Relaxed structures from a DFT study of interstitial O at the prismatic ⟨a⟩ edge dislocation in Co (P63/mmc)

They can include metastable forms and reference structures, such as a clean host or a free molecule. Learned potentials proposed many of the starting structures, and made any amorphous part.

The defect in the dipole's cell (Co648O, net moment 1073.1 μB), relaxed in RPBE with the first 426 atoms held:
649
Lattice="34.2018 0 0 1.196 26.1624 0 0 0 8.156" pbc="T T T"
Co 15.282 1.448 0.001
Co 2.027 1.491 0.001
Co 4.681 1.609 0.001
Co 12.645 1.569 0.001
Co 7.336 1.68 0.001
Co 10.004 1.654 0.001
Co 19.279 3.416 0.001
Co 32.184 3.433 0.001
Co 0.604 3.548 0.001
Co 16.681 3.523 0.001
Co 14.055 3.643 0.001
Co 3.256 3.677 0.001
Co 5.948 3.788 0.001
Co 8.689 3.794 0.001
Co 11.393 3.764 0.001
Co 20.625 5.539 0.001
Co 23.17 5.476 0.001
Co 28.258 5.478 0
Co 30.814 5.542 0
Co 18.069 5.632 0.001
Co 33.387 5.639 0
Co 15.489 5.74 0.001
Co 1.791 5.756 0
Co 4.462 5.893 0
Co 12.86 5.859 0.001
Co 7.307 5.96 0.001
Co 10.089 5.976 0.001
Co 24.451 7.643 0
Co 26.961 7.641 0
Co 21.945 7.691 0.001
Co 29.471 7.686 0
Co 19.448 7.778 0.001
Co 31.973 7.774 0
Co 16.964 7.889 0.001
Co 34.456 7.896 0.001
Co 14.511 8.026 0.001
Co 2.693 8.055 0.001
Co 12.108 8.194 0.001
Co 5.075 8.252 0.001
Co 7.418 8.374 0.002
Co 9.756 8.363 0.001
Co 25.699 9.824 0
Co 28.177 9.848 0
Co 20.755 9.941 0.001
Co 23.222 9.857 0
Co 30.647 9.928 0
Co 33.101 10.05 0.001
Co 18.301 10.056 0.001
Co 1.332 10.203 0.001
Co 15.864 10.191 0.001
Co 13.442 10.341 0.001
Co 3.75 10.373 0.001
Co 6.172 10.517 0.001
Co 11.025 10.488 0.001
Co 8.597 10.565 0.001
Co 22.016 12.106 0.001
Co 19.579 12.227 0.001
Co 31.811 12.207 0.001
Co 17.148 12.363 0.001
Co 34.24 12.359 0.001
Co 2.466 12.515 0.001
Co 14.72 12.501 0.001
Co 4.905 12.645 0.001
Co 12.286 12.629 0.001
Co 7.365 12.718 0.001
Co 9.833 12.71 0.001
Co 18.404 14.535 0.001
Co 1.202 14.665 0.001
Co 15.973 14.668 0.001
Co 3.648 14.791 0.001
Co 13.531 14.785 0.001
Co 6.114 14.875 0.001
Co 8.594 14.902 0.001
Co 11.071 14.87 0.001
Co 17.246 16.829 0.001
Co 2.369 16.935 0.001
Co 14.794 16.94 0.001
Co 4.845 17.024 0.001
Co 12.322 17.026 0.001
Co 7.337 17.072 0.001
Co 9.833 17.072 0.001
Co 16.109 19.079 0.001
Co 3.535 19.158 0.001
Co 6.054 19.223 0.001
Co 8.577 19.248 0.001
Co 11.097 19.229 0.001
Co 13.61 19.169 0.001
Co 4.732 21.344 0.001
Co 14.95 21.284 0.001
Co 7.291 21.399 0.001
Co 9.845 21.406 0.001
Co 12.396 21.365 0.001
Co 3.377 23.429 0.001
Co 16.319 23.366 0.001
Co 5.975 23.517 0.001
Co 11.141 23.542 0.001
Co 13.726 23.47 0.001
Co 8.561 23.56 0.001
Co 1.986 25.481 0.001
Co 15.089 25.548 0.001
Co 4.62 25.599 0.001
Co 12.473 25.646 0.001
Co 7.243 25.683 0.001
Co 9.857 25.705 0.001
Co 16.566 0.744 2.04
Co 0.731 0.806 2.04
Co 3.376 0.924 2.04
Co 13.939 0.867 2.04
Co 6.025 1.021 2.04
Co 8.662 1.047 2.04
Co 11.309 0.97 2.04
Co 17.96 2.802 2.04
Co 33.513 2.845 2.04
Co 15.352 2.922 2.04
Co 1.942 2.969 2.04
Co 12.724 3.042 2.04
Co 4.597 3.087 2.04
Co 10.064 3.137 2.04
Co 7.308 3.195 2.04
Co 21.884 4.802 2.04
Co 29.547 4.817 2.04
Co 19.329 4.884 2.04
Co 32.116 4.905 2.04
Co 0.498 5.011 2.04
Co 16.766 4.986 2.04
Co 3.113 5.12 2.04
Co 14.178 5.092 2.04
Co 5.794 5.2 2.04
Co 8.76 5.176 2.04
Co 11.54 5.184 2.04
Co 23.183 6.936 2.039
Co 25.704 6.915 2.039
Co 28.227 6.94 2.039
Co 20.671 6.998 2.04
Co 30.746 7.003 2.039
Co 18.172 7.089 2.04
Co 33.251 7.098 2.04
Co 1.523 7.213 2.04
Co 15.695 7.195 2.04
Co 3.937 7.349 2.04
Co 13.263 7.314 2.04
Co 10.896 7.438 2.04
Co 6.281 7.463 2.041
Co 8.582 7.479 2.041
Co 21.96 9.141 2.04
Co 24.448 9.093 2.039
Co 26.944 9.091 2.039
Co 29.437 9.137 2.039
Co 19.489 9.227 2.04
Co 31.914 9.225 2.04
Co 17.037 9.339 2.04
Co 34.367 9.346 2.04
Co 2.593 9.495 2.04
Co 14.605 9.47 2.04
Co 12.192 9.616 2.04
Co 5.001 9.655 2.04
Co 9.791 9.741 2.04
Co 7.399 9.761 2.041
Co 23.212 11.297 2.04
Co 25.688 11.263 2.039
Co 28.169 11.288 2.039
Co 20.752 11.383 2.04
Co 30.635 11.369 2.039
Co 18.31 11.501 2.04
Co 33.081 11.494 2.04
Co 1.31 11.644 2.04
Co 15.879 11.634 2.04
Co 3.734 11.798 2.04
Co 13.454 11.774 2.04
Co 6.161 11.919 2.04
Co 11.028 11.897 2.04
Co 8.596 11.958 2.04
Co 19.564 13.668 2.04
Co 17.136 13.806 2.04
Co 34.246 13.8 2.04
Co 14.705 13.942 2.04
Co 2.472 13.952 2.04
Co 4.911 14.076 2.04
Co 7.362 14.142 2.04
Co 9.819 14.136 2.04
Co 12.267 14.062 2.04
Co 18.42 15.979 2.04
Co 1.183 16.109 2.04
Co 15.982 16.112 2.04
Co 3.635 16.233 2.04
Co 13.528 16.227 2.04
Co 6.105 16.314 2.04
Co 8.584 16.34 2.04
Co 11.061 16.309 2.04
Co 17.318 18.279 2.04
Co 2.308 18.386 2.04
Co 14.834 18.39 2.04
Co 4.811 18.475 2.04
Co 7.321 18.523 2.04
Co 9.83 18.522 2.04
Co 12.336 18.475 2.04
Co 16.21 20.536 2.04
Co 3.465 20.619 2.04
Co 13.654 20.628 2.04
Co 6.022 20.685 2.04
Co 8.568 20.71 2.04
Co 11.11 20.689 2.04
Co 4.695 22.818 2.04
Co 12.416 22.836 2.04
Co 14.999 22.752 2.04
Co 7.276 22.873 2.04
Co 9.846 22.879 2.04
Co 16.37 24.843 2.04
Co 3.33 24.912 2.04
Co 5.953 25.005 2.04
Co 8.555 25.049 2.04
Co 11.148 25.03 2.04
Co 13.756 24.95 2.04
Co 15.282 1.448 4.079
Co 2.027 1.491 4.079
Co 4.681 1.609 4.079
Co 12.645 1.569 4.079
Co 7.336 1.68 4.079
Co 10.004 1.654 4.079
Co 19.279 3.416 4.079
Co 32.184 3.433 4.079
Co 0.604 3.548 4.078
Co 16.681 3.523 4.079
Co 14.055 3.643 4.079
Co 3.256 3.677 4.079
Co 5.948 3.788 4.079
Co 8.689 3.794 4.079
Co 11.393 3.764 4.079
Co 20.625 5.539 4.079
Co 23.17 5.476 4.079
Co 28.258 5.478 4.078
Co 30.814 5.542 4.078
Co 18.069 5.632 4.079
Co 33.387 5.639 4.078
Co 15.489 5.74 4.079
Co 1.791 5.756 4.078
Co 4.462 5.893 4.078
Co 12.86 5.859 4.079
Co 7.307 5.96 4.079
Co 10.089 5.976 4.079
Co 24.451 7.643 4.078
Co 26.961 7.641 4.078
Co 21.945 7.691 4.079
Co 29.471 7.686 4.078
Co 19.448 7.778 4.079
Co 31.973 7.774 4.078
Co 16.964 7.889 4.079
Co 34.456 7.897 4.079
Co 14.511 8.026 4.079
Co 2.693 8.055 4.079
Co 12.108 8.194 4.079
Co 5.075 8.252 4.079
Co 7.418 8.374 4.08
Co 9.756 8.363 4.079
Co 25.699 9.824 4.078
Co 28.177 9.848 4.078
Co 20.755 9.941 4.079
Co 23.222 9.857 4.078
Co 30.647 9.928 4.078
Co 33.101 10.05 4.079
Co 18.301 10.056 4.079
Co 1.332 10.203 4.079
Co 15.864 10.191 4.079
Co 13.442 10.341 4.079
Co 3.75 10.373 4.079
Co 6.172 10.517 4.079
Co 11.025 10.488 4.079
Co 8.597 10.565 4.079
Co 22.016 12.106 4.079
Co 19.579 12.227 4.079
Co 31.811 12.207 4.079
Co 17.148 12.363 4.079
Co 34.24 12.359 4.079
Co 2.466 12.515 4.079
Co 14.72 12.501 4.079
Co 4.905 12.645 4.079
Co 12.286 12.629 4.079
Co 7.365 12.718 4.079
Co 9.833 12.71 4.079
Co 18.404 14.535 4.079
Co 1.202 14.665 4.079
Co 15.973 14.668 4.079
Co 3.648 14.791 4.079
Co 13.531 14.785 4.079
Co 6.114 14.875 4.079
Co 8.594 14.902 4.079
Co 11.071 14.87 4.079
Co 17.246 16.829 4.079
Co 2.369 16.935 4.079
Co 14.794 16.94 4.079
Co 4.845 17.024 4.079
Co 12.322 17.026 4.079
Co 7.337 17.072 4.079
Co 9.833 17.072 4.079
Co 16.109 19.079 4.079
Co 3.535 19.158 4.079
Co 6.054 19.223 4.079
Co 8.577 19.248 4.079
Co 11.097 19.229 4.079
Co 13.61 19.169 4.079
Co 4.732 21.344 4.079
Co 14.95 21.284 4.079
Co 7.291 21.399 4.079
Co 9.845 21.406 4.079
Co 12.396 21.365 4.079
Co 3.377 23.429 4.079
Co 16.319 23.366 4.079
Co 5.975 23.517 4.079
Co 11.141 23.542 4.079
Co 13.726 23.47 4.079
Co 8.561 23.56 4.079
Co 1.986 25.481 4.079
Co 15.089 25.548 4.079
Co 4.62 25.599 4.079
Co 12.473 25.646 4.079
Co 7.243 25.683 4.079
Co 9.857 25.705 4.079
Co 16.566 0.744 6.118
Co 0.731 0.806 6.118
Co 3.376 0.924 6.118
Co 13.939 0.867 6.118
Co 6.025 1.021 6.118
Co 8.662 1.047 6.118
Co 11.309 0.97 6.118
Co 17.96 2.802 6.118
Co 33.513 2.845 6.118
Co 15.352 2.922 6.118
Co 1.942 2.969 6.118
Co 12.724 3.042 6.118
Co 4.597 3.087 6.118
Co 10.064 3.137 6.118
Co 7.308 3.195 6.118
Co 21.884 4.802 6.118
Co 29.547 4.817 6.118
Co 19.329 4.884 6.118
Co 32.116 4.905 6.118
Co 0.498 5.011 6.118
Co 16.766 4.986 6.118
Co 3.113 5.12 6.118
Co 14.178 5.092 6.118
Co 5.794 5.2 6.118
Co 8.76 5.176 6.118
Co 11.54 5.184 6.118
Co 23.183 6.936 6.117
Co 25.704 6.915 6.117
Co 28.227 6.94 6.117
Co 20.671 6.998 6.118
Co 30.746 7.003 6.117
Co 18.172 7.089 6.118
Co 33.251 7.098 6.118
Co 1.523 7.213 6.118
Co 15.695 7.195 6.118
Co 3.937 7.349 6.118
Co 13.263 7.314 6.118
Co 10.896 7.438 6.118
Co 6.281 7.463 6.119
Co 8.582 7.479 6.119
Co 21.96 9.141 6.118
Co 24.448 9.093 6.117
Co 26.944 9.091 6.117
Co 29.437 9.137 6.117
Co 19.489 9.227 6.118
Co 31.914 9.225 6.118
Co 17.037 9.339 6.118
Co 34.367 9.346 6.118
Co 2.593 9.495 6.118
Co 14.605 9.47 6.118
Co 12.192 9.616 6.118
Co 5.001 9.655 6.118
Co 9.791 9.741 6.118
Co 7.399 9.761 6.119
Co 23.212 11.297 6.118
Co 25.688 11.263 6.117
Co 28.169 11.288 6.117
Co 20.752 11.383 6.118
Co 30.635 11.369 6.117
Co 18.31 11.501 6.118
Co 33.081 11.494 6.118
Co 1.31 11.644 6.118
Co 15.879 11.634 6.118
Co 3.734 11.798 6.118
Co 13.454 11.774 6.118
Co 6.161 11.919 6.118
Co 11.028 11.897 6.118
Co 8.596 11.958 6.118
Co 19.564 13.668 6.118
Co 17.136 13.806 6.118
Co 34.246 13.8 6.118
Co 14.705 13.942 6.118
Co 2.472 13.952 6.118
Co 4.911 14.076 6.118
Co 7.362 14.142 6.118
Co 9.819 14.136 6.118
Co 12.267 14.062 6.118
Co 18.42 15.979 6.118
Co 1.183 16.109 6.118
Co 15.982 16.112 6.118
Co 3.635 16.233 6.118
Co 13.528 16.227 6.118
Co 6.105 16.314 6.118
Co 8.584 16.34 6.118
Co 11.061 16.309 6.118
Co 17.318 18.279 6.118
Co 2.308 18.386 6.118
Co 14.834 18.39 6.118
Co 4.811 18.475 6.118
Co 7.321 18.523 6.118
Co 9.83 18.522 6.118
Co 12.336 18.475 6.118
Co 16.21 20.536 6.118
Co 3.465 20.619 6.118
Co 13.654 20.628 6.118
Co 6.022 20.685 6.118
Co 8.568 20.71 6.118
Co 11.11 20.689 6.118
Co 4.695 22.818 6.118
Co 12.416 22.836 6.118
Co 14.999 22.752 6.118
Co 7.276 22.873 6.118
Co 9.846 22.879 6.118
Co 16.37 24.843 6.118
Co 3.33 24.912 6.118
Co 5.953 25.005 6.118
Co 8.555 25.049 6.118
Co 11.148 25.03 6.118
Co 13.756 24.95 6.118
Co 17.898 1.333 0
Co 33.586 1.367 0
Co 21.865 3.332 0
Co 29.578 3.341 0
Co 25.712 5.454 0
Co 24.463 12.028 0.001
Co 26.92 12.017 0.001
Co 29.373 12.079 0.001
Co 25.687 14.2 0.001
Co 28.124 14.23 0.001
Co 23.254 14.271 0.002
Co 20.829 14.398 0.002
Co 30.553 14.352 0.002
Co 32.976 14.512 0.001
Co 24.495 16.421 0.006
Co 26.892 16.375 0.011
Co 29.294 16.485 0.007
Co 22.093 16.561 0.002
Co 19.679 16.699 0.002
Co 31.699 16.658 0.001
Co 34.123 16.811 0.001
Co 23.402 18.725 0.011
Co 30.373 18.793 0.007
Co 21.022 18.857 0.003
Co 32.777 18.945 0.002
Co 18.583 18.971 0.001
Co 1.039 19.064 0.001
Co 22.636 20.987 -0.001
Co 20.054 21.082 0
Co 17.499 21.185 0.001
Co 33.805 21.155 0
Co 2.171 21.26 0.001
Co 18.904 23.26 0
Co 34.974 23.323 0
Co 20.316 25.32 -0.001
Co 17.701 25.433 0.001
Co 33.552 25.364 0
O 26.919 21.376 0.959
Co 24.417 0.446 2.035
Co 21.793 0.534 2.038
Co 27.026 0.458 2.035
Co 19.18 0.633 2.039
Co 29.658 0.567 2.038
Co 32.293 0.686 2.039
Co 23.14 2.622 2.039
Co 25.717 2.594 2.039
Co 28.298 2.638 2.039
Co 20.552 2.705 2.039
Co 30.899 2.735 2.039
Co 24.436 4.756 2.039
Co 26.988 4.761 2.039
Co 26.917 13.444 2.04
Co 21.998 13.543 2.041
Co 24.449 13.459 2.041
Co 29.379 13.512 2.041
Co 31.821 13.641 2.04
Co 25.692 15.6 2.043
Co 28.119 15.636 2.044
Co 23.262 15.693 2.042
Co 20.845 15.834 2.041
Co 30.544 15.781 2.042
Co 32.959 15.951 2.041
Co 24.558 17.824 2.034
Co 26.889 17.802 2.036
Co 29.228 17.901 2.037
Co 22.184 17.99 2.045
Co 19.773 18.145 2.04
Co 31.614 18.094 2.044
Co 34.042 18.259 2.04
Co 23.924 20.164 2.05
Co 29.954 20.234 2.043
Co 21.335 20.309 2.037
Co 18.756 20.423 2.04
Co 32.534 20.398 2.037
Co 35.111 20.521 2.04
Co 22.808 22.423 2.039
Co 20.183 22.533 2.039
Co 31.06 22.488 2.039
Co 17.586 22.647 2.039
Co 33.691 22.616 2.039
Co 2.099 22.73 2.04
Co 24.241 24.524 2.03
Co 21.605 24.616 2.037
Co 29.605 24.554 2.031
Co 18.982 24.729 2.039
Co 32.258 24.678 2.038
Co 34.899 24.802 2.039
Co 25.398 22.345 2.062
Co 28.459 22.363 2.062
Co 26.921 24.454 2.06
Co 26.926 20.179 2.478
Co 23.132 1.127 4.075
Co 25.72 1.093 4.074
Co 28.312 1.138 4.075
Co 20.512 1.229 4.078
Co 17.898 1.333 4.079
Co 30.947 1.251 4.078
Co 33.586 1.367 4.079
Co 21.867 3.329 4.078
Co 24.435 3.28 4.077
Co 26.999 3.283 4.077
Co 29.576 3.338 4.078
Co 25.712 5.452 4.078
Co 24.463 12.029 4.079
Co 26.92 12.018 4.078
Co 29.372 12.08 4.079
Co 25.688 14.203 4.08
Co 28.124 14.233 4.08
Co 23.255 14.273 4.079
Co 20.83 14.398 4.079
Co 30.553 14.352 4.079
Co 32.976 14.512 4.079
Co 24.496 16.428 4.075
Co 26.893 16.389 4.078
Co 29.295 16.487 4.079
Co 22.094 16.561 4.082
Co 19.68 16.7 4.079
Co 31.699 16.657 4.082
Co 34.123 16.811 4.079
Co 25.73 18.645 4.118
Co 28.038 18.648 4.118
Co 23.406 18.726 4.081
Co 30.371 18.795 4.082
Co 21.021 18.857 4.078
Co 32.779 18.945 4.078
Co 18.583 18.97 4.079
Co 1.04 19.063 4.079
Co 25.17 20.916 4.109
Co 28.681 20.912 4.102
Co 22.62 20.985 4.079
Co 31.233 21.037 4.078
Co 20.051 21.082 4.079
Co 17.499 21.185 4.079
Co 33.808 21.155 4.079
Co 2.171 21.26 4.079
Co 26.928 22.803 4.083
Co 24.129 23.066 4.072
Co 29.716 23.084 4.072
Co 21.503 23.152 4.079
Co 32.358 23.205 4.078
Co 18.903 23.261 4.079
Co 34.975 23.323 4.078
Co 25.611 25.076 4.071
Co 28.227 25.086 4.07
Co 22.939 25.217 4.077
Co 30.907 25.241 4.077
Co 20.316 25.32 4.078
Co 17.7 25.434 4.079
Co 33.553 25.364 4.078
Co 26.941 20.24 5.963
Co 24.418 0.445 6.11
Co 21.797 0.529 6.115
Co 27.025 0.457 6.11
Co 19.181 0.631 6.117
Co 29.655 0.563 6.114
Co 32.292 0.685 6.117
Co 23.14 2.62 6.115
Co 25.717 2.594 6.114
Co 28.298 2.636 6.115
Co 20.552 2.704 6.117
Co 30.898 2.734 6.117
Co 24.436 4.756 6.116
Co 26.988 4.761 6.116
Co 26.917 13.441 6.118
Co 21.997 13.541 6.118
Co 24.449 13.457 6.118
Co 29.38 13.51 6.118
Co 31.822 13.64 6.118
Co 25.692 15.598 6.118
Co 28.12 15.634 6.119
Co 23.259 15.684 6.118
Co 20.843 15.833 6.119
Co 30.546 15.774 6.119
Co 32.96 15.951 6.119
Co 24.536 17.794 6.122
Co 26.891 17.779 6.122
Co 29.244 17.879 6.129
Co 22.18 17.991 6.12
Co 19.772 18.144 6.118
Co 31.616 18.096 6.118
Co 34.042 18.259 6.118
Co 23.994 20.152 6.135
Co 29.903 20.231 6.134
Co 21.347 20.306 6.119
Co 18.76 20.423 6.118
Co 32.526 20.396 6.119
Co 35.109 20.52 6.118
Co 25.495 22.335 6.104
Co 22.82 22.413 6.113
Co 28.369 22.351 6.1
Co 20.19 22.53 6.117
Co 31.051 22.483 6.113
Co 17.587 22.646 6.117
Co 33.687 22.614 6.117
Co 2.098 22.73 6.118
Co 26.922 24.446 6.092
Co 24.246 24.52 6.116
Co 21.609 24.612 6.117
Co 29.601 24.552 6.116
Co 18.984 24.728 6.117
Co 32.256 24.675 6.117
Co 34.898 24.801 6.118
Co 25.728 18.624 8.104
Co 28.03 18.641 8.128
Co 25.2 20.893 8.121
Co 28.649 20.898 8.119
Co 26.93 23.026 8.097
Co 24.128 23.071 8.14
Co 29.718 23.094 8.139
Co 23.126 1.141 8.154
Co 25.719 1.111 8.151
Co 20.51 1.231 8.155
Co 28.318 1.153 8.154
Co 30.949 1.253 8.155
Co 24.435 3.286 8.155
Co 27 3.289 8.155
Co 31.219 21.041 8.155
Co 21.506 23.15 8.155
Co 32.355 23.204 8.155
Co 25.604 25.117 8.151
Co 28.235 25.128 8.151
Co 22.939 25.221 8.155
Co 30.907 25.246 8.155
